Relaxed structures from a DFT study of a vacancy of Si next to interstitial H in Si (Fd-3m)

They can include metastable forms, forms that only their symmetry keeps from distorting, and reference structures, such as a clean host or a free molecule. Many lattices were held, and may come from another functional. Learned potentials proposed many of the starting structures, and made any amorphous part.

A supercell with the defect (1 H and 215 Si atoms, net moment 1 μB), relaxed in r2SCAN:
216
Lattice="16.3327 0 0 0 0 16.3327 0 -16.3327 0" pbc="T T T"
H 15.102 -1.23 0.022
Si 6.124 -15.65 0.676
Si 11.606 -15.677 0.672
Si 0.724 -15.609 0.697
Si 14.314 -12.963 0.667
Si 3.412 -12.921 0.675
Si 8.86 -12.939 0.676
Si 0.683 -10.209 0.676
Si 6.129 -10.204 0.679
Si 11.577 -10.221 0.677
Si 3.394 -7.473 0.676
Si 8.842 -7.491 0.682
Si 14.288 -7.483 0.679
Si 6.112 -4.755 0.677
Si 11.555 -4.777 0.69
Si 0.655 -4.726 0.672
Si 3.37 -2.019 0.667
Si 8.85 -2.044 0.678
Si 14.209 -2.124 0.801
Si 4.763 -14.29 2.037
Si 10.233 -14.301 2.024
Si 15.662 -14.303 2.047
Si 2.043 -11.57 2.038
Si 7.493 -11.571 2.034
Si 12.942 -11.591 2.023
Si 10.207 -8.858 2.036
Si 4.761 -8.839 2.034
Si 15.653 -8.846 2.034
Si 2.032 -6.1 2.024
Si 7.474 -6.126 2.036
Si 12.924 -6.134 2.049
Si 4.742 -3.39 2.023
Si 10.198 -3.409 2.049
Si 2.03 -0.671 2.047
Si 7.487 -0.68 2.034
Si 15.633 -3.442 2.102
Si 12.891 -0.7 2.101
Si 8.859 -15.656 3.389
Si 14.292 -15.661 3.409
Si 3.403 -15.647 3.408
Si 0.685 -12.929 3.409
Si 6.129 -12.931 3.397
Si 11.577 -12.936 3.395
Si 3.402 -10.204 3.397
Si 8.847 -10.213 3.403
Si 14.295 -10.219 3.389
Si 0.676 -7.474 3.39
Si 6.12 -7.485 3.403
Si 11.563 -7.499 3.404
Si 3.397 -4.756 3.395
Si 8.834 -4.769 3.404
Si 14.273 -4.795 3.443
Si 11.537 -2.059 3.443
Si 0.672 -2.041 3.409
Si 6.114 -2.038 3.389
Si 2.046 -14.287 4.767
Si 7.498 -14.293 4.751
Si 12.933 -14.292 4.763
Si 4.768 -11.565 4.756
Si 10.214 -11.575 4.759
Si 15.654 -11.563 4.764
Si 12.931 -8.862 4.757
Si 2.04 -8.835 4.751
Si 7.485 -8.848 4.762
Si 4.758 -6.119 4.759
Si 10.201 -6.132 4.762
Si 15.649 -6.145 4.782
Si 2.041 -3.4 4.764
Si 7.471 -3.401 4.757
Si 12.916 -3.416 4.786
Si 4.769 -0.678 4.764
Si 10.188 -0.684 4.782
Si 15.65 -0.683 4.774
Si 0.682 -15.65 6.125
Si 6.139 -15.651 6.12
Si 11.567 -15.654 6.124
Si 3.41 -12.923 6.122
Si 8.851 -12.934 6.122
Si 14.292 -12.928 6.123
Si 0.682 -10.194 6.12
Si 6.125 -10.208 6.125
Si 11.57 -10.215 6.125
Si 3.399 -7.481 6.122
Si 8.843 -7.49 6.128
Si 14.287 -7.508 6.132
Si 0.679 -4.766 6.124
Si 6.118 -4.762 6.125
Si 11.554 -4.778 6.138
Si 3.405 -2.041 6.123
Si 8.824 -2.045 6.132
Si 14.286 -2.047 6.129
Si 4.78 -14.285 7.475
Si 10.21 -14.294 7.488
Si 15.655 -14.286 7.481
Si 2.047 -11.553 7.474
Si 7.491 -11.57 7.483
Si 12.933 -11.572 7.49
Si 10.209 -8.852 7.486
Si 15.651 -8.851 7.5
Si 4.763 -8.841 7.483
Si 2.039 -6.122 7.488
Si 7.481 -6.124 7.486
Si 12.925 -6.143 7.486
Si 4.76 -3.4 7.49
Si 10.189 -3.408 7.486
Si 15.651 -3.406 7.484
Si 2.046 -0.678 7.48
Si 7.482 -0.682 7.5
Si 12.926 -0.682 7.484
Si 14.293 -15.652 8.837
Si 3.417 -15.647 8.828
Si 0.686 -12.915 8.828
Si 6.135 -12.929 8.848
Si 3.404 -10.198 8.848
Si 8.849 -10.212 8.849
Si 6.121 -7.483 8.85
Si 14.287 -4.776 8.835
Si 0.681 -2.04 8.837
Si 11.557 -2.046 8.835
Si 8.856 -15.656 8.857
Si 11.572 -12.935 8.85
Si 14.292 -10.217 8.858
Si 0.677 -7.477 8.857
Si 11.566 -7.498 8.857
Si 3.398 -4.761 8.851
Si 8.835 -4.767 8.857
Si 6.115 -2.04 8.858
Si 2.065 -14.267 10.166
Si 7.496 -14.293 10.213
Si 12.938 -14.298 10.209
Si 4.773 -11.56 10.203
Si 10.213 -11.574 10.212
Si 15.661 -11.576 10.212
Si 12.931 -8.856 10.219
Si 2.04 -8.837 10.213
Si 7.487 -8.845 10.207
Si 4.759 -6.12 10.212
Si 10.203 -6.13 10.212
Si 15.644 -6.112 10.219
Si 2.034 -3.395 10.209
Si 7.476 -3.401 10.219
Si 12.914 -3.419 10.177
Si 4.756 -0.672 10.212
Si 10.221 -0.688 10.219
Si 15.656 -0.677 10.193
Si 0.71 -15.623 11.508
Si 14.272 -2.06 11.517
Si 6.128 -15.65 11.57
Si 11.596 -15.664 11.583
Si 3.411 -12.922 11.558
Si 8.863 -12.939 11.579
Si 14.302 -12.947 11.572
Si 0.682 -10.205 11.57
Si 6.13 -10.203 11.572
Si 11.575 -10.224 11.582
Si 3.394 -7.47 11.579
Si 8.843 -7.489 11.575
Si 14.289 -7.486 11.575
Si 6.109 -4.758 11.582
Si 11.566 -4.767 11.566
Si 0.668 -4.736 11.583
Si 3.386 -2.031 11.572
Si 8.847 -2.044 11.575
Si 4.769 -14.282 12.923
Si 10.233 -14.308 12.939
Si 15.691 -14.315 12.91
Si 2.05 -11.564 12.924
Si 7.496 -11.57 12.93
Si 12.947 -11.594 12.939
Si 10.213 -8.852 12.934
Si 4.762 -8.836 12.93
Si 15.652 -8.847 12.934
Si 2.024 -6.1 12.939
Si 7.481 -6.119 12.933
Si 12.93 -6.119 12.931
Si 4.739 -3.386 12.939
Si 10.214 -3.402 12.931
Si 15.628 -3.347 12.933
Si 7.486 -0.68 12.933
Si 12.985 -0.704 12.933
Si 2.018 -0.642 12.91
Si 14.559 -15.868 14.256
Si 8.855 -15.659 14.295
Si 3.402 -15.64 14.277
Si 11.658 -13.021 14.305
Si 0.692 -12.931 14.277
Si 6.13 -12.927 14.289
Si 3.405 -10.203 14.29
Si 8.87 -10.228 14.295
Si 14.297 -10.216 14.295
Si 0.673 -7.478 14.295
Si 6.104 -7.463 14.295
Si 11.571 -7.485 14.294
Si 8.848 -4.762 14.293
Si 3.311 -4.674 14.304
Si 14.288 -4.747 14.289
Si 6.116 -2.036 14.295
Si 11.586 -2.044 14.288
Si 0.465 -1.774 14.256
Si 13.097 -14.452 15.633
Si 2.052 -14.281 15.645
Si 7.491 -14.292 15.648
Si 4.772 -11.561 15.649
Si 10.257 -11.617 15.647
Si 15.664 -11.58 15.647
Si 2.04 -8.841 15.649
Si 4.715 -6.075 15.646
Si 7.482 -3.4 15.65
Si 1.88 -3.236 15.633
Si 4.753 -0.668 15.647
Si 12.933 -8.851 15.65
Si 7.486 -8.846 15.65
Si 10.201 -6.131 15.656
Si 15.644 -6.111 15.65
Si 12.913 -3.419 15.664
Si 10.221 -0.689 15.65

A supercell with the defect (1 H and 63 Si atoms, net moment 1 μB), relaxed in r2SCAN:
64
Lattice="10.8884 0 0 0 0 10.8885 0 -10.8885 0" pbc="T T T"
Si 0.698 -10.224 0.677
Si 6.153 -10.19 0.677
Si 3.415 -7.507 0.672
Si 8.849 -7.483 0.677
Si 0.672 -4.773 0.686
Si 6.107 -4.745 0.677
Si 8.83 -2.03 0.675
Si 3.335 -2.106 0.774
Si 4.773 -8.858 2.036
Si 10.22 -8.847 2.025
Si 2.042 -6.145 2.03
Si 7.483 -6.111 2.025
Si 10.189 -3.404 2.031
Si 7.481 -0.672 2.042
Si 4.75 -3.43 2.079
Si 2.01 -0.694 2.081
Si 3.402 -10.213 3.401
Si 8.862 -10.203 3.4
Si 0.681 -7.493 3.403
Si 6.128 -7.474 3.397
Si 3.39 -4.797 3.417
Si 8.839 -4.764 3.403
Si 0.646 -2.056 3.419
Si 6.12 -2.042 3.402
Si 7.506 -8.826 4.744
Si 2.048 -8.849 4.766
Si 4.759 -6.126 4.781
Si 10.208 -6.124 4.762
Si 2.021 -3.425 4.753
Si 7.482 -3.396 4.767
Si 4.766 -0.678 4.761
Si 10.206 -0.684 4.782
Si 0.694 -10.208 6.135
Si 6.143 -10.188 6.09
Si 3.403 -7.494 6.135
Si 8.853 -7.478 6.133
Si 0.671 -4.773 6.14
Si 6.123 -4.749 6.138
Si 3.384 -2.059 6.09
Si 8.838 -2.042 6.135
Si 4.788 -8.855 7.475
Si 10.221 -8.847 7.491
Si 2.049 -6.131 7.497
Si 7.483 -6.112 7.494
Si 4.742 -3.363 7.495
Si 10.202 -3.395 7.497
Si 2.076 -0.698 7.49
Si 7.479 -0.652 7.474
Si 3.568 -10.333 8.811
Si 8.849 -10.201 8.847
Si 6.129 -7.486 8.848
Si 6.009 -1.876 8.813
Si 0.721 -7.526 8.858
Si 3.401 -4.757 8.855
Si 8.809 -4.724 8.858
Si 0.688 -2.041 8.854
Si 2.149 -8.953 10.2
Si 7.491 -8.843 10.21
Si 4.766 -6.124 10.204
Si 10.209 -6.124 10.215
Si 2.03 -3.413 10.22
Si 7.382 -3.295 10.203
Si 10.209 -0.678 10.204
H 4.215 -1.216 10.853

A supercell with the defect (1 H and 63 Si atoms, net moment 1 μB), relaxed in HSE06:
64
Lattice="10.8884 0 0 0 0 10.8885 0 -10.8885 0" pbc="T T T"
Si 0.705 -10.227 0.674
Si 6.16 -10.181 0.687
Si 3.418 -7.511 0.669
Si 8.851 -7.481 0.68
Si 0.667 -4.777 0.689
Si 6.106 -4.74 0.674
Si 8.824 -2.027 0.671
Si 3.327 -2.115 0.783
Si 4.774 -8.853 2.042
Si 10.226 -8.848 2.022
Si 2.041 -6.151 2.027
Si 7.484 -6.106 2.022
Si 10.182 -3.404 2.028
Si 7.485 -0.672 2.046
Si 4.748 -3.435 2.084
Si 2.007 -0.696 2.086
Si 3.402 -10.214 3.402
Si 8.868 -10.202 3.4
Si 0.682 -7.496 3.405
Si 6.131 -7.467 3.398
Si 3.388 -4.805 3.418
Si 8.837 -4.763 3.406
Si 0.639 -2.058 3.42
Si 6.119 -2.042 3.403
Si 7.513 -8.82 4.738
Si 2.015 -3.43 4.747
Si 2.05 -8.851 4.768
Si 4.76 -6.127 4.787
Si 10.209 -6.124 4.761
Si 7.481 -3.394 4.769
Si 4.766 -0.678 4.76
Si 10.205 -0.684 4.789
Si 0.698 -10.21 6.142
Si 6.149 -10.183 6.08
Si 3.404 -7.499 6.14
Si 8.855 -7.476 6.135
Si 0.669 -4.775 6.141
Si 6.121 -4.744 6.144
Si 3.377 -2.064 6.08
Si 8.833 -2.041 6.141
Si 4.799 -8.858 7.472
Si 10.224 -8.846 7.493
Si 2.05 -6.132 7.497
Si 7.485 -6.108 7.494
Si 4.732 -3.358 7.492
Si 10.201 -3.394 7.497
Si 2.082 -0.705 7.488
Si 7.475 -0.643 7.472
Si 3.619 -10.378 8.807
Si 8.849 -10.199 8.848
Si 6.132 -7.485 8.848
Si 5.959 -1.826 8.808
Si 0.732 -7.534 8.861
Si 3.399 -4.756 8.856
Si 8.799 -4.712 8.861
Si 0.688 -2.043 8.855
Si 2.174 -8.975 10.193
Si 7.495 -8.838 10.21
Si 4.766 -6.123 10.203
Si 10.208 -6.124 10.212
Si 2.024 -3.419 10.224
Si 7.359 -3.27 10.195
Si 10.21 -0.678 10.203
H 4.209 -1.228 10.857

A supercell with the defect (1 H and 63 Si atoms, net moment 1 μB), relaxed in PBEsol:
64
Lattice="10.8884 0 0 0 0 10.8885 0 -10.8885 0" pbc="T T T"
Si 6.093 -10.256 0.603
Si 0.703 -10.223 0.673
Si 3.419 -7.514 0.671
Si 8.844 -7.487 0.681
Si 0.675 -4.773 0.685
Si 6.108 -4.74 0.673
Si 8.825 -2.028 0.674
Si 3.347 -2.094 0.762
Si 4.786 -8.876 2.018
Si 10.223 -8.848 2.024
Si 2.043 -6.15 2.027
Si 7.482 -6.108 2.025
Si 10.186 -3.405 2.028
Si 7.467 -0.661 2.026
Si 4.75 -3.428 2.078
Si 2.012 -0.694 2.08
Si 3.407 -10.211 3.396
Si 8.86 -10.202 3.394
Si 0.682 -7.493 3.404
Si 6.129 -7.477 3.39
Si 3.39 -4.801 3.415
Si 8.839 -4.763 3.405
Si 0.642 -2.056 3.417
Si 6.122 -2.038 3.397
Si 7.509 -8.823 4.741
Si 2.016 -3.429 4.748
Si 2.051 -8.851 4.766
Si 4.757 -6.131 4.786
Si 10.208 -6.124 4.764
Si 7.48 -3.394 4.768
Si 4.767 -0.677 4.761
Si 10.201 -0.686 4.787
Si 0.697 -10.207 6.139
Si 6.145 -10.185 6.088
Si 3.402 -7.501 6.144
Si 8.854 -7.476 6.136
Si 0.671 -4.774 6.141
Si 6.124 -4.745 6.144
Si 3.382 -2.061 6.085
Si 8.831 -2.043 6.144
Si 4.787 -8.865 7.486
Si 10.222 -8.847 7.495
Si 2.049 -6.131 7.501
Si 7.482 -6.112 7.499
Si 10.201 -3.395 7.501
Si 4.743 -3.35 7.503
Si 2.088 -0.697 7.497
Si 7.47 -0.651 7.484
Si 3.624 -10.383 8.844
Si 5.961 -1.818 8.846
Si 8.845 -10.197 8.852
Si 0.728 -7.531 8.862
Si 6.132 -7.491 8.853
Si 3.404 -4.755 8.855
Si 8.802 -4.717 8.863
Si 0.689 -2.039 8.853
Si 2.167 -8.97 10.192
Si 7.478 -8.855 10.227
Si 4.767 -6.125 10.204
Si 10.207 -6.125 10.218
Si 2.033 -3.41 10.218
Si 7.365 -3.276 10.196
Si 10.208 -0.677 10.204
H 4.253 -1.178 10.847

A supercell with the defect (1 H and 63 Si atoms, net moment 1 μB), relaxed in RPBE:
64
Lattice="10.8884 0 0 0 0 10.8885 0 -10.8885 0" pbc="T T T"
Si 6.113 -10.23 0.626
Si 0.705 -10.224 0.671
Si 3.419 -7.513 0.669
Si 8.847 -7.485 0.68
Si 0.671 -4.775 0.687
Si 6.108 -4.738 0.672
Si 8.823 -2.027 0.671
Si 3.339 -2.102 0.77
Si 4.782 -8.869 2.025
Si 10.225 -8.849 2.022
Si 2.042 -6.151 2.027
Si 7.482 -6.107 2.022
Si 10.183 -3.405 2.027
Si 7.471 -0.663 2.03
Si 4.75 -3.431 2.081
Si 2.009 -0.694 2.082
Si 3.405 -10.212 3.398
Si 8.863 -10.202 3.395
Si 0.682 -7.495 3.404
Si 6.13 -7.474 3.392
Si 3.388 -4.803 3.417
Si 8.837 -4.763 3.405
Si 0.64 -2.057 3.418
Si 6.121 -2.038 3.398
Si 7.511 -8.822 4.74
Si 2.015 -3.43 4.749
Si 2.051 -8.851 4.767
Si 4.759 -6.131 4.788
Si 10.208 -6.123 4.762
Si 7.48 -3.394 4.768
Si 4.766 -0.678 4.761
Si 10.202 -0.686 4.789
Si 0.7 -10.209 6.142
Si 6.148 -10.184 6.085
Si 3.402 -7.502 6.144
Si 8.856 -7.476 6.135
Si 0.67 -4.775 6.142
Si 6.123 -4.743 6.144
Si 3.381 -2.062 6.084
Si 8.83 -2.042 6.145
Si 4.791 -8.865 7.483
Si 10.224 -8.847 7.494
Si 2.049 -6.131 7.5
Si 7.484 -6.109 7.496
Si 10.201 -3.394 7.501
Si 4.743 -3.35 7.503
Si 2.091 -0.699 7.499
Si 7.468 -0.65 7.483
Si 3.637 -10.391 8.84
Si 8.847 -10.198 8.849
Si 6.132 -7.487 8.849
Si 5.947 -1.806 8.842
Si 0.733 -7.535 8.863
Si 3.403 -4.754 8.854
Si 8.799 -4.713 8.863
Si 0.69 -2.039 8.853
Si 2.175 -8.976 10.191
Si 7.484 -8.849 10.218
Si 4.767 -6.123 10.204
Si 10.207 -6.126 10.214
Si 2.03 -3.414 10.22
Si 7.358 -3.269 10.192
Si 10.209 -0.677 10.203
H 4.232 -1.203 10.85
